Relaxed surfaces of ZnPSSe2 (C2/m)

Miller indices refer to the conventional cell with roughly a = 6.2 Å, b = 10.7 Å, c = 7.7 Å, beta = 105.6°. A slab's termination, or an adsorbate's site, needn't be the most stable one. Unless it was free, the lattice is the bulk crystal's, which may come from another functional.

A (001) slab (4 P, 4 S, 8 Se and 4 Zn atoms), relaxed in r2SCAN:
20
Lattice="6.1409 0 0 3.0704 5.4206 0 0 0 24.2494" pbc="T T F"
Se 3.224 1.816 6.969
Se 6.295 3.605 6.969
S 0.143 0 7.113
P 4.305 0 7.563
Zn 1.18 1.795 8.665
Zn 4.251 3.626 8.665
P 4.199 0 9.772
S 2.222 0 10.224
Se 5.28 1.817 10.362
Se 2.209 3.603 10.362
Se 1.322 1.817 13.888
Se 4.393 3.603 13.888
S 4.38 0 14.025
P 2.403 0 14.477
Zn 5.422 1.795 15.585
Zn 2.351 3.626 15.585
P 2.297 0 16.686
S 0.319 0 17.136
Se 3.378 1.816 17.281
Se 6.448 3.605 17.281

A (011) slab (8 P, 8 S, 16 Se and 8 Zn atoms), relaxed in r2SCAN:
40
Lattice="6.1409 0 0 1.8932 12.8627 0 0 0 27.5018" pbc="T T F"
Se 3.03 4.634 7.061
S 6.113 6.296 7.89
P 4.195 5.874 8.419
Zn 1.279 4.349 8.788
Se 3.15 7.754 8.993
Se 5.596 2.937 9.637
Se 6.202 9.487 9.842
Zn 7.164 7.17 10.201
P 4.408 4.661 10.263
S 2.53 4.286 10.866
S 3.175 10.845 10.93
Zn 4.245 8.413 11.34
P 7.352 10.627 11.345
Se 5.482 6.016 11.662
Se 6.267 12.461 11.855
Se 2.204 7.547 12.683
Se 1.309 1.066 12.837
P 7.278 9.395 13.186
Zn 4.239 11.486 13.219
S 5.299 9.132 13.569
S 4.373 2.536 13.933
Zn 5.433 0.182 14.282
P 2.395 2.273 14.316
Se 2.223 10.602 14.664
Se 1.328 4.121 14.819
Se 5.299 12.07 15.647
Se 4.19 5.652 15.84
P 2.32 1.041 16.157
Zn 5.428 3.255 16.161
S 0.356 0.824 16.571
S 7.143 7.382 16.636
P 5.265 7.007 17.239
Zn 2.508 4.498 17.301
Se 3.471 2.181 17.66
Se 4.076 8.731 17.865
Se 6.522 3.914 18.508
Zn 2.253 7.319 18.714
P 5.478 5.794 19.083
S 3.56 5.372 19.611
Se 6.642 7.034 20.441

A (11-2) slab (8 P, 8 S, 16 Se and 8 Zn atoms), relaxed in r2SCAN:
40
Lattice="6.2298 0 0 1.1098 11.3852 0 0 0 28.3105" pbc="T T F"
S 4.526 3.74 7.005
Se 1.384 5.373 7.642
P 3.407 4.833 8.272
Zn 6.312 3.377 8.535
Se 4.412 6.661 9.051
Se 1.888 1.868 9.33
P 3.052 3.558 10.057
S 1.233 8.115 10.191
Zn 6.413 5.852 10.368
Se 5.067 3.08 10.734
Se 4.342 9.544 11.159
S 2.075 4.756 11.42
Zn 3.273 7.056 11.405
P 6.45 9.161 11.618
Se 1.268 10.963 12.289
Se 5.329 6.038 12.754
P 6.381 7.859 13.408
S 3.272 0.889 13.489
Zn 3.335 9.895 13.593
Se 2.263 7.442 13.84
Se 6.414 2.384 14.47
Zn 6.452 11.316 14.718
S 5.404 8.937 14.821
P 2.296 1.967 14.902
Se 3.347 3.788 15.556
Se 2.289 10.248 16.021
P 2.227 0.665 16.693
Zn 5.404 2.77 16.905
S 6.601 5.07 16.89
Se 4.334 0.282 17.151
Se 3.609 6.746 17.576
Zn 2.264 3.974 17.942
S 1.214 1.711 18.119
P 5.625 6.268 18.254
Se 6.789 7.957 18.98
Se 4.264 3.164 19.26
Zn 2.364 6.448 19.775
P 5.269 4.993 20.038
Se 1.062 4.453 20.669
S 4.15 6.086 21.306

A (021) slab (6 P, 6 S, 12 Se and 6 Zn atoms), relaxed in r2SCAN:
30
Lattice="6.1409 0 0 -1.1772 8.792 0 0 0 27.4248" pbc="T T F"
Se 3.051 1.341 6.973
S -0.009 2.611 8.329
Zn 1.299 0.472 8.488
P 4.212 2.034 8.681
Se 4.436 7.646 8.788
Se 3.176 3.595 9.877
P 4.428 0.249 9.982
S 1.372 8.483 10.418
Zn 1.049 2.623 10.793
Se 0.041 4.898 11.275
Se 5.515 1.018 11.766
Zn 4.307 3.359 12.331
S 3.152 5.86 12.752
P 1.197 5.48 13.068
Se 2.24 2.125 13.239
Se 0.114 7.027 14.186
P 1.158 3.673 14.357
S 5.343 3.293 14.672
Zn 4.188 5.793 15.093
Se 2.981 8.135 15.659
Se 2.313 4.254 16.15
Zn 1.305 6.529 16.631
S 0.982 0.669 17.007
P 5.244 0.111 17.443
Se 5.319 5.557 17.548
Se 4.059 1.506 18.636
P 4.284 7.118 18.744
Zn 1.055 8.68 18.937
S 2.364 6.541 19.096
Se -0.696 7.811 20.452
